Relaxed structures from a DFT study of interstitial O in amorphous InGaZnO4 (cooled at 3 K/ps)

They can include metastable forms and reference structures, such as a clean host or a free molecule. Learned potentials proposed many of the starting structures, and made any amorphous part.

A periodic cell (Ga24In24O97Zn24, charge -2), relaxed in HSE06:
169
Lattice="12.899 0 0 0 12.899 0 0 0 12.899" pbc="T T T"
O 5.475 6.675 0.228
O 1.778 2.927 0.287
O 5.174 3.903 0.256
O 7.801 4.65 0.372
O 8.108 8.138 0.534
O 2.335 7.774 0.554
O 11.176 8.42 0.742
O 8.627 11.037 0.706
O 0.253 5.279 0.802
O 6.922 1.667 0.91
Ga 9.691 7.378 0.935
Zn 2.107 0.945 1.038
Ga 5.22 1.082 1.09
Ga 6.22 5.208 1.102
Zn 10.514 10.297 1.075
Zn 3.527 3.523 1.201
In 4.426 8.392 1.167
Zn 1.497 9.612 1.191
O 3.342 10.275 1.203
In 8.469 0.217 1.251
In 9.72 4.351 1.325
In 12.831 3.299 1.362
O 5.292 12.163 1.489
Ga 11.593 0.257 1.715
In 1.791 6.213 1.804
Zn 7.649 9.617 1.841
O 3.75 1.745 1.96
O 0.219 1.318 2.098
O 10.132 1.254 2.155
O 11.282 11.496 2.418
Ga 3.784 11.552 2.406
O 2.958 4.717 2.522
O 9.594 6.333 2.469
O 5.858 9.133 2.568
O 11.388 3.99 2.723
O 2.253 12.527 2.692
O 6.104 5.504 2.881
O 3.432 7.391 2.881
O 8.63 3.659 2.969
O 9.284 9.414 2.986
O 1.201 9.619 3.08
O 8.092 12.246 3.15
O 0.776 6.795 3.515
Zn 11.993 5.599 3.59
Ga 1.139 0.757 3.664
O 5.709 1.472 3.718
Zn 10.13 2.439 3.715
In 7.992 5.517 3.767
Zn 7.222 2.604 3.927
In 4.187 5.678 3.917
In 9.765 11.234 3.925
Zn 9.991 7.986 4.011
Ga 2.058 8.216 3.966
Zn 6.369 12.541 3.967
O 2.058 2.222 4.138
O 4.645 11.357 4.063
Ga 3.966 1.988 4.185
Ga 5.133 9.466 4.208
O 12.785 12.62 4.514
In 0.199 10.482 4.637
O 4.176 3.698 4.906
O 3.509 8.979 4.911
O 11.3 6.852 4.959
O 8.7 1.96 5.084
O 8.49 7.014 5.079
O 11.135 9.944 5.071
O 11.465 2.131 5.188
O 7.282 4.162 5.245
O 0.09 4.576 5.219
Zn 1.999 3.794 5.386
O 6.4 9.288 5.489
O 5.229 6.309 5.619
Zn 3.391 11.934 5.558
O 2.433 5.8 5.673
O 1.037 8.557 5.681
O 10.027 12.457 5.732
Ga 11.663 0.428 5.814
O 3.695 0.893 5.785
O 7.043 12.374 5.814
In 0.395 6.588 5.872
Zn 6.779 7.464 6.04
Zn 5.624 4.281 6.052
O 1.596 11.186 6.108
Ga 8.477 0.521 6.175
Ga 11.778 3.631 6.156
Zn 9.906 6.449 6.341
Zn 8.501 3.42 6.546
O 10.199 4.523 6.584
In 2.667 9.365 6.822
Zn 10.981 9.532 6.925
In 6.325 10.804 6.886
O 4.217 10.876 6.984
O 2.026 2.995 7.231
In 3.766 6.035 7.216
O 12.551 0.468 7.4
Ga 3.137 1.554 7.428
O 8.005 1.532 7.683
O 10.258 7.873 7.691
O 7.327 7.076 7.839
O 12.216 3.433 7.946
O 5.305 4.705 7.878
O 0.109 6.275 7.944
O 3.608 7.904 7.945
In 0.75 11.746 8.072
O 7.77 10.13 8.173
O 11.821 10.643 8.162
O 4.643 2.102 8.368
O 8.302 4.188 8.434
Zn 6.242 1.038 8.537
Zn 10.499 4.255 8.65
In 1.053 4.447 8.569
O 2.703 0.144 8.651
O 2.216 10.354 8.726
O 5.809 12.083 8.684
Zn 12.009 1.646 8.783
Ga 4.003 11.345 8.835
In 8.583 8.293 8.896
O 2.996 5.05 8.952
In 6.764 5.562 9.132
Zn 11.749 7.216 9.093
Ga 4.313 3.697 9.274
Ga 8.443 2.598 9.359
O 5.113 9.789 9.41
O 10.25 2.263 9.458
Ga 4.247 8.209 9.641
Ga 6.794 10.591 9.716
Ga 11.188 10.716 9.976
O 10.769 5.553 10.066
O 9.583 11.663 10.067
O 7.145 1.631 10.249
O 11.313 8.764 10.156
O 5.371 6.952 10.328
O 0.133 11.556 10.265
O 3.083 2.794 10.521
O 5.707 4.187 10.492
O 8.044 6.57 10.536
O 12.545 1.472 10.592
O 0.509 4.29 10.614
O 7.898 9.231 10.624
O 2.752 8.376 10.707
Zn 8.276 0.056 10.764
In 3.201 0.752 10.8
In 1.873 10.3 10.831
O 3.602 11.526 10.76
O 8.733 3.605 11.087
Ga 9.211 5.36 11.175
O 6.918 11.622 11.238
O 0.109 7.194 11.481
In 10.696 1.899 11.574
Ga 1.979 3.822 11.569
Zn 4.697 5.491 11.639
Ga 0.091 12.891 11.563
Zn 8.938 10.568 11.714
Ga 1.924 7.145 11.764
In 6.781 7.881 11.828
In 12.091 5.349 11.855
O 2.766 5.484 11.928
Ga 11.977 8.829 11.964
O 10.942 10.446 11.974
In 6.939 2.931 12.065
O 1.786 0.107 12.228
O 4.728 0.679 12.209
O 9 1.011 12.267
In 5.141 11.404 12.339
O 0.67 9.79 12.397
O 5.42 9.359 12.477
O 10.157 5.933 12.683
O 11.712 0.301 12.805
O 11.226 3.471 12.842
